Relaxed structures from a DFT study of a vacancy of Ge next to interstitial F in Ge (Fd-3m); at the measured lattice

They can include metastable forms, forms that only their symmetry keeps from distorting, and reference structures, such as a clean host or a free molecule. Many lattices were held, and may come from another functional. Learned potentials proposed many of the starting structures, and made any amorphous part.

A supercell with the defect (1 F and 215 Ge atoms, charge +1), relaxed in r2SCAN:
216
Lattice="-16.9712 0.0001 0 -0.0001 16.9732 0 0 0 -16.9735" pbc="T T T"
F -1.818 10.243 -16.577
Ge -16.253 0.705 -16.273
Ge -10.596 0.721 -16.269
Ge -4.96 0.705 -16.271
Ge -13.446 3.548 -16.275
Ge -7.771 3.544 -16.255
Ge -2.127 3.53 -16.261
Ge -4.924 6.35 -16.258
Ge -16.326 6.371 -16.258
Ge -10.609 6.372 -16.266
Ge -13.449 9.195 -16.276
Ge -7.765 9.185 -16.257
Ge -10.608 12.006 -16.27
Ge -4.947 12.025 -16.293
Ge -16.182 12.114 -16.258
Ge -7.778 14.844 -16.281
Ge -13.399 14.881 -16.27
Ge -2.118 14.871 -16.271
Ge -0.965 7.806 -15.053
Ge -12.023 2.137 -14.853
Ge -0.708 2.108 -14.861
Ge -9.199 4.955 -14.852
Ge -6.369 7.746 -14.855
Ge -12.034 7.782 -14.863
Ge -14.871 10.596 -14.858
Ge -9.196 10.591 -14.856
Ge -12.025 13.422 -14.861
Ge -0.702 13.461 -14.859
Ge -14.837 16.272 -14.857
Ge -3.533 16.28 -14.855
Ge -6.375 2.107 -14.848
Ge -3.562 4.909 -14.825
Ge -14.872 4.955 -14.85
Ge -3.624 10.674 -14.761
Ge -6.362 13.442 -14.834
Ge -9.198 16.252 -14.85
Ge -16.403 9.164 -13.575
Ge -2.129 6.351 -13.464
Ge -13.429 0.713 -13.44
Ge -7.794 0.698 -13.435
Ge -2.116 0.705 -13.428
Ge -16.271 3.523 -13.446
Ge -10.618 3.548 -13.436
Ge -4.968 3.499 -13.419
Ge -13.455 6.37 -13.45
Ge -7.785 6.351 -13.427
Ge -4.962 9.145 -13.425
Ge -10.615 9.179 -13.439
Ge -13.445 12.006 -13.443
Ge -7.782 12.008 -13.447
Ge -2.094 12.026 -13.44
Ge -10.612 14.832 -13.442
Ge -16.255 14.864 -13.434
Ge -4.95 14.868 -13.438
Ge -14.918 7.787 -12.097
Ge -14.844 2.123 -12.023
Ge -9.206 2.124 -12.024
Ge -3.539 2.107 -12.011
Ge -6.37 4.933 -12.017
Ge -0.705 4.942 -12.036
Ge -12.034 4.963 -12.025
Ge -3.532 7.745 -12.018
Ge -9.202 7.768 -12.021
Ge -12.028 10.597 -12.032
Ge -6.373 10.616 -12.013
Ge -0.704 10.587 -12.037
Ge -14.852 13.426 -12.034
Ge -9.196 13.421 -12.023
Ge -3.553 13.442 -12.025
Ge -12.019 16.257 -12.032
Ge -6.376 16.268 -12.012
Ge -0.695 16.273 -12.016
Ge -16.258 0.718 -10.599
Ge -10.612 0.701 -10.614
Ge -4.952 0.698 -10.593
Ge -13.443 3.55 -10.61
Ge -7.789 3.529 -10.599
Ge -2.133 3.543 -10.615
Ge -16.274 6.37 -10.63
Ge -10.621 6.365 -10.599
Ge -4.961 6.351 -10.602
Ge -13.473 9.186 -10.646
Ge -7.784 9.174 -10.603
Ge -2.131 9.185 -10.621
Ge -16.261 12.008 -10.618
Ge -10.61 12.004 -10.611
Ge -4.94 12.009 -10.605
Ge -13.434 14.841 -10.621
Ge -7.78 14.833 -10.608
Ge -2.106 14.845 -10.609
Ge -12.021 2.127 -9.204
Ge -6.364 2.124 -9.182
Ge -0.707 2.141 -9.2
Ge -9.199 4.95 -9.189
Ge -14.854 4.967 -9.2
Ge -3.536 4.954 -9.188
Ge -12.042 7.781 -9.203
Ge -6.367 7.767 -9.185
Ge -0.713 7.777 -9.206
Ge -14.852 10.595 -9.203
Ge -9.197 10.596 -9.189
Ge -3.532 10.591 -9.19
Ge -12.014 13.431 -9.205
Ge -6.365 13.421 -9.191
Ge -0.704 13.419 -9.2
Ge -14.84 16.262 -9.205
Ge -9.188 16.264 -9.2
Ge -3.538 16.252 -9.189
Ge -13.431 0.71 -7.79
Ge -7.775 0.7 -7.776
Ge -2.119 0.721 -7.79
Ge -10.61 3.536 -7.778
Ge -4.953 3.547 -7.768
Ge -16.267 3.553 -7.781
Ge -13.446 6.377 -7.774
Ge -7.788 6.364 -7.767
Ge -2.122 6.37 -7.778
Ge -16.269 9.183 -7.785
Ge -10.619 9.194 -7.767
Ge -4.949 9.179 -7.772
Ge -13.432 12.015 -7.793
Ge -7.776 12.003 -7.777
Ge -2.118 12.006 -7.778
Ge -16.258 14.845 -7.795
Ge -10.6 14.846 -7.787
Ge -4.945 14.832 -7.775
Ge -14.844 2.131 -6.379
Ge -9.184 2.127 -6.366
Ge -3.536 2.136 -6.363
Ge -12.016 4.963 -6.371
Ge -6.363 4.962 -6.352
Ge -0.706 4.966 -6.361
Ge -14.861 7.783 -6.353
Ge -3.524 7.782 -6.353
Ge -12.032 10.612 -6.354
Ge -6.356 10.597 -6.359
Ge -0.698 10.601 -6.364
Ge -14.837 13.437 -6.379
Ge -9.183 13.43 -6.373
Ge -3.527 13.422 -6.361
Ge -12.01 16.271 -6.376
Ge -6.357 16.257 -6.369
Ge -0.698 16.28 -6.398
Ge -9.184 7.78 -6.345
Ge -16.255 0.708 -4.97
Ge -10.596 0.71 -4.954
Ge -4.949 0.713 -4.959
Ge -13.425 3.542 -4.961
Ge -16.255 12.027 -4.964
Ge -10.593 12.015 -4.954
Ge -7.767 14.84 -4.952
Ge -13.423 14.853 -4.963
Ge -2.119 14.882 -4.988
Ge -7.778 3.549 -4.943
Ge -2.113 3.548 -4.941
Ge -16.268 6.366 -4.932
Ge -10.613 6.377 -4.94
Ge -4.937 6.37 -4.931
Ge -13.451 9.198 -4.936
Ge -7.741 9.186 -4.913
Ge -2.111 9.195 -4.937
Ge -4.945 12.006 -4.941
Ge -0.699 2.113 -3.554
Ge -0.683 13.495 -3.594
Ge -14.833 16.277 -3.553
Ge -3.532 16.271 -3.55
Ge -12.008 2.132 -3.541
Ge -6.366 2.123 -3.542
Ge -14.846 4.941 -3.54
Ge -9.188 4.967 -3.533
Ge -3.538 4.954 -3.514
Ge -12.033 7.783 -3.526
Ge -6.29 7.787 -3.468
Ge -0.728 7.763 -3.515
Ge -14.868 10.615 -3.518
Ge -9.184 10.595 -3.534
Ge -3.529 10.597 -3.516
Ge -12.007 13.437 -3.549
Ge -6.354 13.426 -3.534
Ge -9.182 16.261 -3.546
Ge -2.13 12.117 -2.208
Ge -13.415 0.707 -2.13
Ge -7.788 0.718 -2.127
Ge -2.116 0.705 -2.134
Ge -16.25 3.509 -2.135
Ge -4.942 3.522 -2.116
Ge -10.606 3.554 -2.118
Ge -13.454 6.366 -2.118
Ge -7.757 6.37 -2.112
Ge -2.128 6.368 -2.061
Ge -16.288 9.173 -2.098
Ge -10.602 9.183 -2.117
Ge -13.422 12.027 -2.131
Ge -7.768 12.007 -2.124
Ge -10.592 14.844 -2.127
Ge -16.249 14.87 -2.137
Ge -4.954 14.863 -2.131
Ge -4.811 9.164 -1.983
Ge -0.592 10.853 -0.826
Ge -14.833 2.113 -0.715
Ge -9.187 2.141 -0.707
Ge -3.527 2.108 -0.707
Ge -6.351 4.941 -0.711
Ge -0.69 4.912 -0.723
Ge -12.026 4.966 -0.708
Ge -14.872 7.763 -0.686
Ge -9.18 7.777 -0.702
Ge -12.023 10.6 -0.717
Ge -6.349 10.587 -0.711
Ge -9.186 13.419 -0.71
Ge -14.793 13.492 -0.73
Ge -3.529 13.461 -0.713
Ge -11.989 16.279 -0.716
Ge -6.371 16.273 -0.719
Ge -0.696 16.273 -0.72
Ge -3.336 7.801 -0.453
